Relaxed surfaces of TiTa2Co9 (P4/mmm)

Miller indices refer to the conventional cell with roughly a = 3.6 Å, c = 10.8 Å. A slab's termination, or an adsorbate's site, needn't be the most stable one. Unless it was free, the lattice is the bulk crystal's, which may come from another functional.

A (113) slab (45 Co, 10 Ta and 5 Ti atoms, net moment 37.2 μB), relaxed in r2SCAN:
60
Lattice="5.101 0 0 2.5505 13.2635 0 0 0 23.2825" pbc="T T F"
Co 1.254 0.731 7.497
Co 3.847 0.731 7.497
Co 2.551 3.002 7.5
Ta 5.101 2.964 7.538
Co 1.297 5.178 7.507
Co 3.804 5.178 7.507
Co 5.101 7.436 7.515
Co 3.849 9.604 7.518
Co 6.353 9.604 7.518
Co 2.551 11.821 7.507
Ti 5.101 11.803 7.474
Ta 2.551 7.414 7.553
Co 5.101 1.501 9.536
Co 1.273 3.711 9.541
Co 3.828 3.711 9.541
Co 5.101 10.337 9.52
Ti 2.551 10.352 9.533
Co 3.835 12.527 9.508
Co 6.367 12.527 9.508
Ta 2.551 1.489 9.567
Co 2.551 5.934 9.562
Ta 5.101 5.937 9.585
Co 3.815 8.147 9.567
Co 6.387 8.147 9.567
Ta 0 -0.001 11.615
Co 1.275 2.218 11.641
Co 3.826 2.218 11.641
Co 2.551 8.849 11.641
Ti 5.101 8.849 11.641
Co 3.823 11.027 11.604
Co 6.379 11.027 11.604
Co 5.101 13.253 11.63
Ta 2.551 4.436 11.667
Co 5.101 4.446 11.652
Co 3.823 6.671 11.678
Co 6.379 6.671 11.678
Co 1.278 0.725 13.741
Co 3.823 0.725 13.741
Co 2.551 2.934 13.746
Ta 5.101 2.946 13.715
Ti 2.551 7.347 13.749
Co 3.815 9.552 13.715
Co 6.387 9.552 13.715
Co 2.551 11.765 13.721
Ta 5.101 11.762 13.697
Co 1.266 5.172 13.774
Co 3.835 5.172 13.774
Co 5.101 7.362 13.762
Ta 2.551 1.472 15.745
Ta 2.551 10.285 15.73
Co 5.101 1.434 15.782
Co 1.297 3.704 15.786
Co 3.804 3.704 15.786
Co 2.551 5.877 15.776
Ti 5.101 5.896 15.809
Co 3.849 8.095 15.764
Co 6.353 8.095 15.764
Co 5.101 10.263 15.767
Co 3.804 12.521 15.776
Co 6.398 12.521 15.776

A (001) slab (9 Co, 2 Ta and 1 Ti atoms, net moment 7.4 μB), relaxed in r2SCAN with the first 4 atoms held:
12
Lattice="3.607 0 0 0 3.607 0 0 0 23.9709" pbc="T T F"
Co 1.803 1.803 11.039
Ta 0 0 11.063
Co 1.803 0 12.867
Co 0 1.803 12.867
Ti 0 0 7.408
Co 1.803 1.803 7.651
Co 1.803 0 9.213
Co 0 1.803 9.213
Ta 0 0 14.622
Co 1.803 1.803 14.712
Co 1.803 0 16.525
Co 0 1.803 16.525

A (112) slab (45 Co, 10 Ta and 5 Ti atoms, net moment 37.3 μB), relaxed in r2SCAN with the first 24 atoms held:
60
Lattice="5.101 0 0 0 11.9747 0 0 0 26.0349" pbc="T T F"
Ta 2.551 0.01 10.894
Co 0 11.962 10.883
Co 1.275 9.767 11.26
Co 3.826 9.767 11.26
Ti 0 7.629 11.662
Co 2.551 7.629 11.662
Co 1.275 5.49 12.065
Co 3.826 5.49 12.065
Co 0 3.296 12.441
Ta 2.551 3.273 12.431
Co 1.275 1.098 12.816
Co 3.826 1.098 12.816
Ta 0 10.898 13.202
Co 2.551 10.875 13.191
Co 1.275 8.681 13.567
Co 3.826 8.681 13.567
Co 0 6.542 13.97
Ti 2.551 6.542 13.97
Co 1.275 4.404 14.373
Co 3.826 4.404 14.373
Ta 0 2.187 14.738
Co 2.551 2.209 14.749
Co 1.275 0.012 15.124
Co 3.826 0.012 15.124
Co 1.198 7.584 7.633
Co 3.903 7.584 7.633
Co 0 5.382 7.803
Ta 2.551 5.408 7.896
Co 1.302 3.226 8.236
Co 3.799 3.226 8.236
Ta 0 1.071 8.64
Co 2.551 1.11 8.595
Co 1.254 10.872 8.951
Co 3.847 10.872 8.951
Co 0 8.826 9.274
Ti 2.551 8.746 9.409
Co 1.287 6.564 9.737
Co 3.814 6.564 9.737
Ta 0 4.375 10.136
Co 2.551 4.365 10.113
Co 1.267 2.176 10.488
Co 3.834 2.176 10.488
Co 0 9.789 15.515
Ta 2.551 9.782 15.485
Co 1.27 7.607 15.901
Co 3.831 7.607 15.901
Ti 0 5.441 16.237
Co 2.551 5.424 16.324
Co 1.274 3.27 16.711
Co 3.827 3.27 16.711
Ta 2.551 1.148 16.982
Co 0 1.087 17.091
Co 1.262 10.922 17.378
Co 3.839 10.922 17.378
Ta 0 8.714 17.745
Co 2.551 8.698 17.798
Co 1.334 6.56 18.154
Co 3.767 6.56 18.154
Co 0 4.569 18.391
Ti 2.551 4.319 18.475

A (100) slab (27 Co, 6 Ta and 3 Ti atoms, net moment 23.9 μB), relaxed in r2SCAN with the first 12 atoms held:
36
Lattice="3.607 0 0 0 10.8339 0 0 0 23.9175" pbc="T T F"
Co 1.803 0 11.057
Co 0 1.763 11.057
Co 1.803 3.589 11.057
Co 0 5.417 11.057
Co 1.803 7.245 11.057
Co 0 9.071 11.057
Ti 0 0 12.86
Co 1.803 1.763 12.86
Ta 0 3.613 12.86
Co 1.803 5.417 12.86
Ta 0 7.22 12.86
Co 1.803 9.071 12.86
Co 0 1.777 7.44
Co 1.803 3.591 7.418
Co 0 5.417 7.422
Co 1.803 7.243 7.418
Co 0 9.057 7.44
Co 1.803 0 7.467
Co 1.803 1.776 9.198
Co 1.803 5.417 9.216
Co 1.803 9.057 9.198
Ti 0 0 9.326
Ta 0 3.598 9.314
Ta 0 7.236 9.314
Co 1.803 0 14.68
Co 0 1.768 14.688
Co 1.803 3.602 14.689
Co 0 5.417 14.687
Co 1.803 7.232 14.689
Co 0 9.066 14.688
Co 1.803 1.774 16.271
Co 1.803 5.417 16.269
Co 1.803 9.06 16.271
Ta 0 3.623 16.48
Ta 0 7.211 16.48
Ti 0 0 16.566
